Relaxed structures from a DFT study of the etch step (*O)2Si(CH3)2 + HF(g) + NH3(g) → (*O)2SiF(CH3) + CH4(g) + NH3(g) (HF replacing CH3, with NH3 as the proton's relay) on amorphous SiO2 with 4.1 Si-CH3 per nm²

They can include metastable forms, forms that only their symmetry keeps from distorting, and reference structures, such as a clean host or a free molecule. Many lattices were held, and may come from another functional. Learned potentials proposed many of the starting structures, and made any amorphous part.

A slab (6 C, 1 F, 28 H, 1 N, 54 O and 29 Si atoms), relaxed in r2SCAN+rVV10 with the first 34 atoms held:
119
Lattice="12.0481 0 0 -0.1842 12.0409 0 0 0 27.5" pbc="T T F"
H 6.495 8.504 6
H 1.397 2.37 6.221
H 5.891 4.253 6.189
H 11.44 11.547 6.235
O 0.269 11.591 6.618
O 0.771 2.226 6.933
O 8.161 3.645 7.092
H 10.633 4.226 7.212
Si 6.606 3.958 7.436
Si 6.571 8.685 7.449
Si 0.771 0.764 7.654
O 7.192 10.182 7.743
H 2.94 4.14 7.884
Si 9.444 3.98 8.027
O 5.941 2.668 8.148
O 7.549 7.546 8.092
O 5.076 8.57 8.086
O 2.237 0.405 8.21
O 6.488 5.182 8.481
O 9.145 0.083 8.704
O 11.695 0.874 8.784
O 9.067 5.368 8.81
O 3.884 10.753 8.875
O 9.703 2.679 8.951
Si 7.654 6.183 8.968
Si 7.948 10.878 9
Si 3.326 0.06 9.347
Si 10.2 1.178 9.301
Si 4.285 9.267 9.312
O 8.806 9.659 9.647
O 2.968 8.441 9.835
O 6.863 11.426 10.101
O 5.329 9.28 10.562
O 2.308 11.819 10.685
Si 3.032 4.277 9.321
O 3.024 5.874 9.444
O 4.473 1.163 9.661
Si 5.375 2.509 9.675
O 4.401 3.748 9.996
O 1.829 3.526 10.114
Si 2.852 7.009 10.547
O 7.33 6.382 10.561
O 6.525 2.609 10.836
O 10.335 1.086 10.904
O 1.387 6.765 11.207
Si 9.181 9.478 11.214
O 11.744 3.253 11.507
O 10.659 10.013 11.491
Si 1.313 3.263 11.628
O 4.123 7.018 11.568
O 9.023 7.945 11.602
Si 7.077 11.475 11.711
O 9.043 3.176 11.759
Si 10.456 2.364 11.898
Si 4.961 8.385 11.907
Si 7.623 2.414 12.02
Si 7.701 7.101 11.973
Si 1.966 0.247 12.127
O 7.953 0.839 12.065
O 8.13 10.328 12.101
O 1.946 1.882 12.232
O 0.275 11.79 12.288
O 6.4 7.963 12.495
O 1.731 4.535 12.573
Si 1.136 6.055 12.643
O 5.789 11.346 12.691
Si 11.42 10.56 12.793
O 3.975 9.211 12.891
O 11.658 6.01 13.201
O 8.096 6.226 13.255
O 0.27 9.328 13.336
O 2.626 11.519 13.278
O 10.727 1.875 13.409
O 7.211 2.759 13.559
O 1.896 7.084 13.662
O 10.46 11.261 13.912
Si 3.278 10.199 13.974
F 9.765 8.644 14.138
Si 1.077 8.334 14.328
Si 5.844 11.329 14.354
Si 10.353 0.722 14.484
H 6.963 9.228 14.62
H 8.157 10.507 14.611
O 8.776 0.885 14.802
H 6.546 4.328 14.801
Si 11.382 6.097 14.834
O 6.156 0.804 14.907
Si 7.429 1.806 14.892
Si 8.228 6.242 14.897
O 2.229 9.342 14.905
O 4.434 10.764 14.934
H 5.956 5.954 15.001
H 10.039 9.071 15.001
C 7.165 10.243 14.961
H 0.041 3.798 15.239
O 9.818 5.848 15.164
C 6.726 5.246 15.342
O 0.005 7.57 15.31
H 1.366 4.914 15.588
C 0.287 4.765 15.685
H 0.373 0.857 15.82
C 11.353 1.007 16.01
H 8.536 8.462 16.146
H 7.141 10.25 16.055
C 7.954 7.556 16.196
H 6.901 7.812 16.32
H 11.341 10.191 16.257
H 11.221 2.034 16.358
H 6.571 5.117 16.412
N 10.481 9.663 16.372
C 7.537 2.614 16.54
H 8.29 3.404 16.587
H 11.057 0.352 16.834
H 0.047 4.723 16.751
H 9.799 10.277 16.805
H 6.586 3.01 16.889
H 10.677 8.894 17.002
H 8.25 7.002 17.099
H 7.843 1.814 17.223

A slab (6 C, 1 F, 28 H, 1 N, 54 O and 29 Si atoms), relaxed in r2SCAN+rVV10 with the first 34 atoms held:
119
Lattice="12.0481 0 0 -0.1842 12.0409 0 0 0 27.5" pbc="T T F"
H 6.495 8.504 6
H 1.397 2.37 6.221
H 5.891 4.253 6.189
H 11.44 11.547 6.235
O 0.269 11.591 6.618
O 0.771 2.226 6.933
O 8.161 3.645 7.092
H 10.633 4.226 7.212
Si 6.606 3.958 7.436
Si 6.571 8.685 7.449
Si 0.771 0.764 7.654
O 7.192 10.182 7.743
H 2.94 4.14 7.884
Si 9.444 3.98 8.027
O 5.941 2.668 8.148
O 7.549 7.546 8.092
O 5.076 8.57 8.086
O 2.237 0.405 8.21
O 6.488 5.182 8.481
O 9.145 0.083 8.704
O 11.695 0.874 8.784
O 9.067 5.368 8.81
O 3.884 10.753 8.875
O 9.703 2.679 8.951
Si 7.654 6.183 8.968
Si 7.948 10.878 9
Si 3.326 0.06 9.347
Si 10.2 1.178 9.301
Si 4.285 9.267 9.312
O 8.806 9.659 9.647
O 2.968 8.441 9.835
O 6.863 11.426 10.101
O 5.329 9.28 10.562
O 2.308 11.819 10.685
Si 3.035 4.281 9.317
O 3.062 5.878 9.425
O 4.472 1.159 9.664
Si 5.369 2.509 9.663
O 4.39 3.737 10.001
O 1.82 3.545 10.109
O 7.359 6.407 10.545
Si 2.885 7.005 10.534
O 6.543 2.623 10.78
O 10.343 1.09 10.907
O 1.413 6.755 11.172
Si 9.163 9.473 11.217
O 11.757 3.251 11.529
O 10.631 10.065 11.503
Si 1.326 3.27 11.627
O 4.142 7.017 11.566
O 9.048 3.188 11.738
O 9.05 7.955 11.667
Si 7.077 11.492 11.722
Si 10.452 2.378 11.891
Si 5.012 8.366 11.913
Si 7.612 2.457 11.982
Si 7.751 7.019 12.01
Si 1.977 0.254 12.128
O 7.93 0.874 12.063
O 8.136 10.349 12.112
O 1.964 1.887 12.224
O 0.278 11.818 12.355
O 6.448 7.937 12.483
O 1.761 4.54 12.568
Si 1.156 6.057 12.606
Si 11.366 10.623 12.808
O 5.829 11.339 12.756
O 4.031 9.194 12.917
O 11.676 6.008 13.131
O 8.141 6.036 13.185
O 2.651 11.504 13.246
O 10.701 1.88 13.409
O 0.088 9.347 13.444
O 7.118 2.86 13.473
O 1.866 7.123 13.626
O 10.363 11.29 13.942
Si 3.3 10.192 13.96
Si 1.035 8.347 14.309
Si 5.819 11.405 14.418
Si 10.233 0.79 14.499
H 6.211 5.02 14.51
F 8.536 8.066 14.469
H 5.88 6.724 14.713
H 8.068 10.478 14.66
O 8.664 1.025 14.802
Si 7.309 1.966 14.835
Si 11.368 6.022 14.756
O 6.066 0.918 14.883
Si 8.261 6.463 14.925
O 2.193 9.359 14.851
O 9.822 5.785 15.015
O 4.408 10.795 14.955
C 6.464 5.887 15.122
H 0.09 3.752 15.186
C 7.137 10.416 15.216
O -0.053 7.549 15.273
H 6.833 9.37 15.26
H 1.393 4.901 15.518
H 10.323 10.224 15.49
C 0.317 4.733 15.616
H 9.304 8.912 15.595
H 0.217 0.865 15.896
H 10.895 8.716 16.006
C 11.191 0.995 16.06
N 10.108 9.395 16.061
H 6.14 5.74 16.153
H 7.281 10.788 16.236
H 8.164 3.725 16.311
C 7.363 2.982 16.356
H 11.033 1.996 16.471
H 6.423 3.508 16.528
H 0.073 4.704 16.681
H 10.877 0.284 16.829
C 8.375 6.93 16.835
H 9.873 9.632 17.019
H 7.615 7.666 17.136
H 7.553 2.324 17.209
H 9.354 7.271 17.2
H 8.156 6.025 17.416

A slab (6 C, 1 F, 28 H, 1 N, 54 O and 29 Si atoms), relaxed in r2SCAN+rVV10 with the first 34 atoms held:
119
Lattice="12.0481 0 0 -0.1842 12.0409 0 0 0 27.5" pbc="T T F"
H 6.495 8.504 6
H 1.397 2.37 6.221
H 5.891 4.253 6.189
H 11.44 11.547 6.235
O 0.269 11.591 6.618
O 0.771 2.226 6.933
O 8.161 3.645 7.092
H 10.633 4.226 7.212
Si 6.606 3.958 7.436
Si 6.571 8.685 7.449
Si 0.771 0.764 7.654
O 7.192 10.182 7.743
H 2.94 4.14 7.884
Si 9.444 3.98 8.027
O 5.941 2.668 8.148
O 7.549 7.546 8.092
O 5.076 8.57 8.086
O 2.237 0.405 8.21
O 6.488 5.182 8.481
O 9.145 0.083 8.704
O 11.695 0.874 8.784
O 9.067 5.368 8.81
O 3.884 10.753 8.875
O 9.703 2.679 8.951
Si 7.654 6.183 8.968
Si 7.948 10.878 9
Si 3.326 0.06 9.347
Si 10.2 1.178 9.301
Si 4.285 9.267 9.312
O 8.806 9.659 9.647
O 2.968 8.441 9.835
O 6.863 11.426 10.101
O 5.329 9.28 10.562
O 2.308 11.819 10.685
Si 3.035 4.28 9.317
O 3.059 5.878 9.428
O 4.472 1.16 9.664
Si 5.369 2.509 9.664
O 4.391 3.738 10
O 1.821 3.543 10.108
O 7.358 6.406 10.545
Si 2.883 7.006 10.536
O 6.54 2.621 10.786
O 10.343 1.09 10.906
O 1.411 6.757 11.176
Si 9.162 9.471 11.217
O 11.756 3.254 11.525
O 10.631 10.061 11.502
Si 1.326 3.271 11.626
O 4.14 7.018 11.568
O 9.048 3.189 11.734
O 9.048 7.953 11.665
Si 7.078 11.492 11.722
Si 10.452 2.38 11.888
Si 5.011 8.367 11.914
Si 7.614 2.456 11.985
Si 7.75 7.018 12.01
Si 1.976 0.255 12.127
O 7.932 0.872 12.065
O 8.136 10.348 12.112
O 1.962 1.888 12.224
O 0.276 11.818 12.348
O 6.446 7.937 12.484
O 1.76 4.541 12.568
Si 1.156 6.057 12.609
Si 11.369 10.621 12.805
O 5.829 11.341 12.756
O 4.031 9.197 12.917
O 11.676 6.008 13.136
O 8.139 6.035 13.186
O 2.645 11.504 13.248
O 10.702 1.883 13.406
O 0.094 9.346 13.44
O 7.131 2.856 13.48
O 1.868 7.122 13.631
O 10.369 11.289 13.94
Si 3.3 10.195 13.961
Si 1.037 8.348 14.31
Si 5.822 11.405 14.419
Si 10.249 0.791 14.499
H 6.227 5.002 14.521
F 8.538 8.068 14.461
H 5.878 6.703 14.713
H 8.065 10.466 14.654
O 8.681 1.02 14.814
Si 7.325 1.961 14.841
Si 11.367 6.025 14.76
O 6.081 0.915 14.888
Si 8.261 6.468 14.927
O 2.196 9.36 14.853
O 9.82 5.79 15.02
O 4.407 10.801 14.954
C 6.471 5.875 15.128
H 0.086 3.756 15.189
C 7.135 10.406 15.212
O -0.053 7.553 15.275
H 6.826 9.361 15.253
H 1.385 4.903 15.54
H 10.328 10.226 15.469
C 0.309 4.734 15.626
H 9.302 8.923 15.595
H 0.261 0.883 15.847
C 11.239 0.999 16.04
H 10.893 8.723 16.003
N 10.11 9.405 16.052
H 6.147 5.731 16.16
H 7.281 10.775 16.233
H 8.185 3.72 16.315
C 7.383 2.978 16.363
H 11.078 1.995 16.461
H 6.445 3.503 16.54
H 0.053 4.701 16.689
H 10.955 0.278 16.814
C 8.373 6.951 16.833
H 9.878 9.657 17.007
H 7.613 7.69 17.129
H 7.578 2.319 17.215
H 9.352 7.295 17.194
H 8.155 6.051 17.42

A slab (6 C, 1 F, 28 H, 1 N, 54 O and 29 Si atoms), relaxed in r2SCAN+rVV10 with the first 34 atoms held:
119
Lattice="12.0481 0 0 -0.1842 12.0409 0 0 0 27.5" pbc="T T F"
H 6.495 8.504 6
H 1.397 2.37 6.221
H 5.891 4.253 6.189
H 11.44 11.547 6.235
O 0.269 11.591 6.618
O 0.771 2.226 6.933
O 8.161 3.645 7.092
H 10.633 4.226 7.212
Si 6.606 3.958 7.436
Si 6.571 8.685 7.449
Si 0.771 0.764 7.654
O 7.192 10.182 7.743
H 2.94 4.14 7.884
Si 9.444 3.98 8.027
O 5.941 2.668 8.148
O 7.549 7.546 8.092
O 5.076 8.57 8.086
O 2.237 0.405 8.21
O 6.488 5.182 8.481
O 9.145 0.083 8.704
O 11.695 0.874 8.784
O 9.067 5.368 8.81
O 3.884 10.753 8.875
O 9.703 2.679 8.951
Si 7.654 6.183 8.968
Si 7.948 10.878 9
Si 3.326 0.06 9.347
Si 10.2 1.178 9.301
Si 4.285 9.267 9.312
O 8.806 9.659 9.647
O 2.968 8.441 9.835
O 6.863 11.426 10.101
O 5.329 9.28 10.562
O 2.308 11.819 10.685
Si 3.028 4.284 9.324
O 3.039 5.881 9.45
O 4.474 1.16 9.661
Si 5.37 2.509 9.666
O 4.392 3.742 9.997
O 1.817 3.557 10.125
O 7.321 6.374 10.55
Si 2.864 7.013 10.556
O 6.549 2.62 10.783
O 10.354 1.093 10.904
O 1.405 6.768 11.229
Si 9.188 9.481 11.211
O 11.754 3.268 11.549
O 10.665 10.017 11.506
Si 1.324 3.286 11.646
O 4.132 7.032 11.58
O 9.026 7.943 11.614
O 9.06 3.185 11.742
Si 7.094 11.487 11.721
Si 10.466 2.366 11.911
Si 4.982 8.392 11.919
Si 7.626 2.445 11.982
Si 7.705 7.072 11.953
Si 1.981 0.26 12.132
O 7.951 0.866 12.057
O 8.146 10.335 12.101
O 1.958 1.895 12.223
O 0.297 11.793 12.361
O 6.424 7.943 12.497
O 1.771 4.552 12.593
Si 1.192 6.08 12.682
Si 11.384 10.594 12.828
O 5.854 11.331 12.755
O 4.026 9.232 12.914
O 8.12 6.124 13.202
O 11.738 6.011 13.297
O 2.696 11.56 13.254
O 10.713 1.862 13.419
O 0.164 9.329 13.41
O 7.143 2.855 13.474
O 1.926 7.157 13.671
O 10.342 11.267 13.887
Si 3.333 10.249 13.974
F 9.065 8.237 14.354
Si 1.099 8.404 14.356
Si 5.888 11.385 14.423
Si 10.277 0.735 14.506
Si 8.596 6.733 14.65
H 8.176 10.482 14.741
O 8.715 1.04 14.833
Si 7.357 1.958 14.839
O 6.131 0.895 14.891
Si 11.525 6.141 14.937
O 2.247 9.426 14.879
O 4.468 10.803 14.961
H 6.913 9.3 15.071
O 9.934 5.998 15.198
C 7.191 10.349 15.18
O 0.084 7.632 15.382
H 0.035 3.834 15.496
H 6.319 7.073 15.478
H 1.448 4.882 15.687
H 0.307 0.839 15.803
C 0.368 4.816 15.844
C 7.265 6.727 15.903
C 11.287 0.889 16.034
C 7.341 3.042 16.314
H 8.165 3.758 16.285
H 7.107 5.728 16.31
H 7.229 10.578 16.25
H 6.4 3.594 16.38
H 9.374 9.517 16.471
H 11.094 1.831 16.554
H 11.058 0.07 16.722
H 7.56 7.388 16.722
H 10.739 8.698 16.785
H 0.176 4.886 16.917
H 7.447 2.442 17.222
N 9.83 8.939 17.171
H 9.874 4.593 17.848
H 9.992 9.522 17.985
H 9.678 6.337 18.151
C 9.674 5.347 18.609
H 8.697 5.157 19.055
H 10.438 5.293 19.385

A slab (6 C, 1 F, 28 H, 1 N, 54 O and 29 Si atoms), relaxed in r2SCAN+rVV10 with the first 34 atoms held:
119
Lattice="12.0481 0 0 -0.1842 12.0409 0 0 0 27.5" pbc="T T F"
H 6.495 8.504 6
H 1.397 2.37 6.221
H 5.891 4.253 6.189
H 11.44 11.547 6.235
O 0.269 11.591 6.618
O 0.771 2.226 6.933
O 8.161 3.645 7.092
H 10.633 4.226 7.212
Si 6.606 3.958 7.436
Si 6.571 8.685 7.449
Si 0.771 0.764 7.654
O 7.192 10.182 7.743
H 2.94 4.14 7.884
Si 9.444 3.98 8.027
O 5.941 2.668 8.148
O 7.549 7.546 8.092
O 5.076 8.57 8.086
O 2.237 0.405 8.21
O 6.488 5.182 8.481
O 9.145 0.083 8.704
O 11.695 0.874 8.784
O 9.067 5.368 8.81
O 3.884 10.753 8.875
O 9.703 2.679 8.951
Si 7.654 6.183 8.968
Si 7.948 10.878 9
Si 3.326 0.06 9.347
Si 10.2 1.178 9.301
Si 4.285 9.267 9.312
O 8.806 9.659 9.647
O 2.968 8.441 9.835
O 6.863 11.426 10.101
O 5.329 9.28 10.562
O 2.308 11.819 10.685
Si 3 4.302 9.333
O 2.998 5.898 9.469
O 4.47 1.163 9.659
Si 5.358 2.517 9.667
O 4.368 3.744 9.989
O 1.78 3.627 10.168
O 7.326 6.457 10.526
Si 2.858 7.026 10.585
O 6.516 2.62 10.814
O 10.333 1.084 10.902
Si 9.217 9.484 11.207
O 1.428 6.814 11.321
O 10.693 10.053 11.446
O 11.71 3.269 11.582
O 4.153 7.024 11.577
Si 1.282 3.336 11.686
O 9.043 7.972 11.717
Si 7.103 11.457 11.711
O 9.018 3.142 11.824
Si 10.44 2.332 11.934
Si 4.984 8.394 11.915
Si 7.572 2.406 12.029
Si 7.704 7.082 11.964
Si 2.024 0.317 12.132
O 7.928 0.838 12.066
O 8.193 10.349 12.099
O 1.977 1.953 12.217
O 0.334 11.861 12.358
O 6.426 7.96 12.516
O 1.659 4.595 12.677
O 5.877 11.23 12.742
Si 1.17 6.156 12.785
O 3.969 9.242 12.849
Si 11.453 10.615 12.753
O 8.059 5.977 13.064
O 0.332 9.364 13.193
O 2.789 11.656 13.249
O 10.737 1.771 13.409
O 11.709 6.222 13.385
O 7.047 2.722 13.537
O 1.947 7.197 13.789
Si 3.38 10.299 13.932
O 10.416 11.195 13.88
H 10.388 4.312 14.169
H 8.917 3.439 14.323
Si 1.16 8.544 14.317
Si 5.987 11.2 14.402
Si 10.316 0.661 14.511
Si 8.561 5.84 14.625
H 7.112 9.081 14.696
H 8.313 10.371 14.726
O 8.752 0.966 14.848
C 9.475 4.247 14.764
O 6.205 0.676 14.936
Si 7.345 1.817 14.901
O 2.265 9.572 14.866
O 4.563 10.656 14.945
Si 11.325 6.622 14.959
O 9.736 6.963 14.953
C 7.309 10.097 15.045
O 0.047 8.03 15.375
H 6.295 5.446 15.464
H 6.726 7.148 15.581
H 0.029 4.371 15.705
C 7.107 6.131 15.719
H 0.34 0.696 15.82
H 9.744 4.001 15.792
C 11.325 0.832 16.036
C -0.051 5.369 16.138
H 7.252 10.108 16.139
H 0.953 5.692 16.43
H 11.191 1.818 16.49
C 7.128 2.76 16.461
H 6.108 3.153 16.496
H 7.817 3.578 16.649
H 9.237 8.68 16.671
H 11.037 0.08 16.777
H 7.372 6 16.77
H 11.383 5.312 17.041
H 10.766 8.671 17.216
H 7.221 2.041 17.282
N 9.805 8.488 17.492
H 9.588 7.005 17.848
F 9.444 6.032 18.018
H 9.552 9.145 18.221

A slab (6 C, 1 F, 28 H, 1 N, 54 O and 29 Si atoms), relaxed in r2SCAN+rVV10 with the first 34 atoms held:
119
Lattice="12.0481 0 0 -0.1842 12.0409 0 0 0 27.5" pbc="T T F"
H 6.495 8.504 6
H 1.397 2.37 6.221
H 5.891 4.253 6.189
H 11.44 11.547 6.235
O 0.269 11.591 6.618
O 0.771 2.226 6.933
O 8.161 3.645 7.092
H 10.633 4.226 7.212
Si 6.606 3.958 7.436
Si 6.571 8.685 7.449
Si 0.771 0.764 7.654
O 7.192 10.182 7.743
H 2.94 4.14 7.884
Si 9.444 3.98 8.027
O 5.941 2.668 8.148
O 7.549 7.546 8.092
O 5.076 8.57 8.086
O 2.237 0.405 8.21
O 6.488 5.182 8.481
O 9.145 0.083 8.704
O 11.695 0.874 8.784
O 9.067 5.368 8.81
O 3.884 10.753 8.875
O 9.703 2.679 8.951
Si 7.654 6.183 8.968
Si 7.948 10.878 9
Si 3.326 0.06 9.347
Si 10.2 1.178 9.301
Si 4.285 9.267 9.312
O 8.806 9.659 9.647
O 2.968 8.441 9.835
O 6.863 11.426 10.101
O 5.329 9.28 10.562
O 2.308 11.819 10.685
Si 2.996 4.303 9.333
O 2.983 5.898 9.473
O 4.469 1.166 9.66
Si 5.358 2.52 9.669
O 4.367 3.748 9.986
O 1.779 3.624 10.168
O 7.334 6.454 10.53
Si 2.851 7.028 10.589
O 6.513 2.632 10.818
O 10.329 1.08 10.901
Si 9.219 9.493 11.208
O 1.421 6.817 11.334
O 10.695 10.058 11.454
O 11.704 3.271 11.574
O 4.148 7.024 11.577
Si 1.275 3.332 11.683
O 9.045 7.98 11.72
Si 7.096 11.457 11.712
O 9.017 3.138 11.828
Si 10.44 2.326 11.934
Si 4.98 8.395 11.914
Si 7.566 2.409 12.035
Si 7.707 7.091 11.964
Si 2.027 0.316 12.133
O 7.912 0.841 12.063
O 8.196 10.358 12.097
O 1.972 1.951 12.216
O 0.342 11.85 12.362
O 6.421 7.955 12.515
O 1.651 4.59 12.68
O 5.869 11.216 12.735
Si 1.172 6.151 12.797
O 3.961 9.239 12.846
Si 11.456 10.612 12.765
O 8.073 5.999 13.078
O 0.326 9.348 13.197
O 2.797 11.661 13.248
O 10.756 1.761 13.4
O 11.717 6.206 13.43
O 7.048 2.732 13.545
O 1.952 7.191 13.798
Si 3.386 10.304 13.931
O 10.436 11.191 13.905
H 10.412 4.307 14.159
H 8.926 3.446 14.278
Si 1.17 8.543 14.318
Si 5.992 11.19 14.4
Si 10.326 0.666 14.521
Si 8.578 5.831 14.626
C 9.491 4.237 14.743
H 7.109 9.073 14.677
H 8.312 10.365 14.707
O 8.756 0.969 14.802
O 6.199 0.672 14.913
Si 7.349 1.8 14.898
O 2.267 9.577 14.863
O 4.567 10.649 14.946
Si 11.338 6.629 14.994
O 9.742 6.953 15.018
C 7.311 10.087 15.029
O 0.068 8.03 15.392
H 6.333 5.385 15.503
H 6.729 7.101 15.605
C 7.131 6.093 15.74
H 9.749 3.948 15.761
H -0.005 4.375 15.796
H 0.337 0.673 15.852
C 11.332 0.906 16.035
H 7.272 10.112 16.122
C -0.077 5.382 16.208
H 11.267 1.945 16.371
C 7.159 2.701 16.485
H 0.925 5.693 16.518
H 9.462 8.74 16.485
H 6.129 3.057 16.582
H 7.832 3.535 16.657
H 10.959 0.279 16.848
H 7.392 5.973 16.795
H 10.867 9.314 17.045
H 11.352 5.336 17.108
H 7.328 1.955 17.269
N 9.875 9.256 17.259
H 9.171 10.609 17.498
F 8.703 11.473 17.658
H 9.783 8.676 18.087

A slab (6 C, 1 F, 28 H, 1 N, 54 O and 29 Si atoms), relaxed in r2SCAN+rVV10 with the first 34 atoms held:
119
Lattice="12.0481 0 0 -0.1842 12.0409 0 0 0 27.5" pbc="T T F"
H 6.495 8.504 6
H 1.397 2.37 6.221
H 5.891 4.253 6.189
H 11.44 11.547 6.235
O 0.269 11.591 6.618
O 0.771 2.226 6.933
O 8.161 3.645 7.092
H 10.633 4.226 7.212
Si 6.606 3.958 7.436
Si 6.571 8.685 7.449
Si 0.771 0.764 7.654
O 7.192 10.182 7.743
H 2.94 4.14 7.884
Si 9.444 3.98 8.027
O 5.941 2.668 8.148
O 7.549 7.546 8.092
O 5.076 8.57 8.086
O 2.237 0.405 8.21
O 6.488 5.182 8.481
O 9.145 0.083 8.704
O 11.695 0.874 8.784
O 9.067 5.368 8.81
O 3.884 10.753 8.875
O 9.703 2.679 8.951
Si 7.654 6.183 8.968
Si 7.948 10.878 9
Si 3.326 0.06 9.347
Si 10.2 1.178 9.301
Si 4.285 9.267 9.312
O 8.806 9.659 9.647
O 2.968 8.441 9.835
O 6.863 11.426 10.101
O 5.329 9.28 10.562
O 2.308 11.819 10.685
Si 3.001 4.305 9.334
O 2.993 5.9 9.475
O 4.468 1.164 9.657
Si 5.355 2.517 9.665
O 4.37 3.746 9.988
O 1.783 3.627 10.169
O 7.333 6.451 10.53
Si 2.85 7.029 10.592
O 6.514 2.606 10.811
O 10.339 1.09 10.901
Si 9.223 9.483 11.205
O 1.42 6.815 11.33
O 10.699 10.055 11.444
O 11.711 3.28 11.579
O 4.147 7.027 11.583
Si 1.283 3.343 11.688
O 9.05 7.97 11.711
Si 7.11 11.455 11.71
O 9.012 3.151 11.796
Si 10.437 2.348 11.921
Si 4.984 8.396 11.915
Si 7.579 2.398 12.015
Si 7.709 7.086 11.967
Si 2.026 0.32 12.132
O 7.946 0.832 12.07
O 8.195 10.344 12.096
O 1.973 1.956 12.217
O 0.337 11.863 12.368
O 6.427 7.961 12.511
O 1.662 4.599 12.68
O 5.883 11.235 12.741
Si 1.171 6.162 12.803
O 3.977 9.251 12.849
Si 11.449 10.618 12.758
O 8.063 6.001 13.087
O 0.317 9.369 13.217
O 2.799 11.666 13.246
O 10.706 1.797 13.402
O 11.724 6.213 13.437
O 7.061 2.711 13.525
O 1.961 7.213 13.785
Si 3.387 10.308 13.931
O 10.393 11.215 13.859
H 10.379 4.323 14.185
H 8.887 3.48 14.277
Si 1.165 8.55 14.331
Si 6.002 11.192 14.4
Si 10.334 0.678 14.507
Si 8.574 5.862 14.645
H 7.15 9.083 14.653
H 8.332 10.378 14.739
C 9.457 4.253 14.767
O 6.237 0.667 14.939
O 8.783 0.995 14.934
Si 7.353 1.829 14.9
O 2.272 9.585 14.864
O 4.573 10.665 14.944
Si 11.335 6.635 15.01
O 9.746 6.972 15.001
C 7.325 10.091 15.035
H 6.25 5.622 15.428
O 0.081 8.025 15.403
H 0.438 0.819 15.608
H 6.873 7.245 15.725
H 9.709 3.95 15.783
H 0.042 4.385 15.75
C 7.13 6.183 15.753
C 11.449 0.83 15.959
H 7.264 10.054 16.128
H 6.19 3.476 16.237
C 11.953 5.367 16.207
C 7.051 2.826 16.413
H 11.286 1.755 16.517
H 0.873 5.703 16.588
H 11.155 12.021 16.639
H 7.882 3.428 16.77
H 7.349 5.92 16.791
H 11.286 5.231 17.062
H 6.759 2.135 17.209
H 8.849 0.574 17.287
F 9.98 3.238 18.012
H 9.619 2.324 18.141
N 9.067 0.873 18.235
H 9.748 0.222 18.612
H 8.222 0.787 18.789

A slab (6 C, 1 F, 28 H, 1 N, 54 O and 29 Si atoms), relaxed in r2SCAN+rVV10 with the first 34 atoms held:
119
Lattice="12.0481 0 0 -0.1842 12.0409 0 0 0 27.5" pbc="T T F"
H 6.495 8.504 6
H 1.397 2.37 6.221
H 5.891 4.253 6.189
H 11.44 11.547 6.235
O 0.269 11.591 6.618
O 0.771 2.226 6.933
O 8.161 3.645 7.092
H 10.633 4.226 7.212
Si 6.606 3.958 7.436
Si 6.571 8.685 7.449
Si 0.771 0.764 7.654
O 7.192 10.182 7.743
H 2.94 4.14 7.884
Si 9.444 3.98 8.027
O 5.941 2.668 8.148
O 7.549 7.546 8.092
O 5.076 8.57 8.086
O 2.237 0.405 8.21
O 6.488 5.182 8.481
O 9.145 0.083 8.704
O 11.695 0.874 8.784
O 9.067 5.368 8.81
O 3.884 10.753 8.875
O 9.703 2.679 8.951
Si 7.654 6.183 8.968
Si 7.948 10.878 9
Si 3.326 0.06 9.347
Si 10.2 1.178 9.301
Si 4.285 9.267 9.312
O 8.806 9.659 9.647
O 2.968 8.441 9.835
O 6.863 11.426 10.101
O 5.329 9.28 10.562
O 2.308 11.819 10.685
Si 3.027 4.283 9.32
O 3.045 5.881 9.445
O 4.475 1.16 9.664
Si 5.37 2.513 9.667
O 4.387 3.741 9.996
O 1.814 3.551 10.114
O 7.312 6.377 10.543
Si 2.867 7.012 10.549
O 6.542 2.644 10.787
O 10.343 1.088 10.904
O 1.402 6.763 11.208
Si 9.192 9.478 11.205
O 11.751 3.261 11.534
O 10.676 9.987 11.514
Si 1.319 3.276 11.633
O 4.13 7.034 11.58
O 9.014 7.944 11.613
O 9.06 3.189 11.737
Si 7.093 11.49 11.731
Si 10.46 2.364 11.907
Si 4.986 8.391 11.922
Si 7.62 2.467 11.987
Si 7.704 7.053 11.954
Si 1.969 0.257 12.125
O 7.92 0.883 12.051
O 8.171 10.355 12.095
O 1.955 1.89 12.219
O 0.282 11.794 12.327
O 6.427 7.935 12.5
O 1.77 4.544 12.577
Si 1.188 6.068 12.655
Si 11.39 10.594 12.826
O 5.896 11.29 12.814
O 4.03 9.228 12.925
O 8.135 6.082 13.167
O 11.73 6.006 13.262
O 2.657 11.534 13.252
O 10.717 1.863 13.413
O 0.188 9.334 13.412
O 7.154 2.887 13.483
O 1.931 7.139 13.646
H 10.125 8.368 13.922
O 10.366 11.271 13.892
H 8.517 9.068 14.001
Si 3.317 10.239 13.976
Si 1.102 8.371 14.341
Si 10.275 0.737 14.504
C 9.203 8.395 14.504
Si 5.864 11.412 14.482
Si 8.603 6.664 14.653
O 8.698 1.014 14.775
Si 7.366 1.964 14.834
O 6.099 0.946 14.869
Si 11.519 6.069 14.906
O 2.246 9.391 14.892
O 4.417 10.84 14.968
O 9.944 5.861 15.2
H 8.107 10.636 15.296
H 0.109 3.768 15.356
O 0.093 7.57 15.363
H 6.856 9.383 15.405
H 6.403 7.151 15.545
H 9.434 8.816 15.487
C 7.055 10.453 15.482
H 1.489 4.845 15.613
H 6.737 5.432 15.665
H 0.28 0.844 15.838
C 0.41 4.74 15.757
C 7.178 6.419 15.796
C 11.256 0.944 16.04
H 8.242 3.709 16.331
C 7.441 2.967 16.367
H 11.086 1.928 16.485
H 6.854 10.744 16.519
H 6.499 3.479 16.574
H 10.957 0.184 16.767
H 0.209 4.741 16.832
H 7.447 6.556 16.846
H 7.644 2.288 17.201
H 0.114 8.637 17.18
H 0.755 10.133 17.321
F 9.712 10.307 17.434
H 10.652 10.012 17.56
N 0.055 9.507 17.705
H 0.315 9.316 18.667
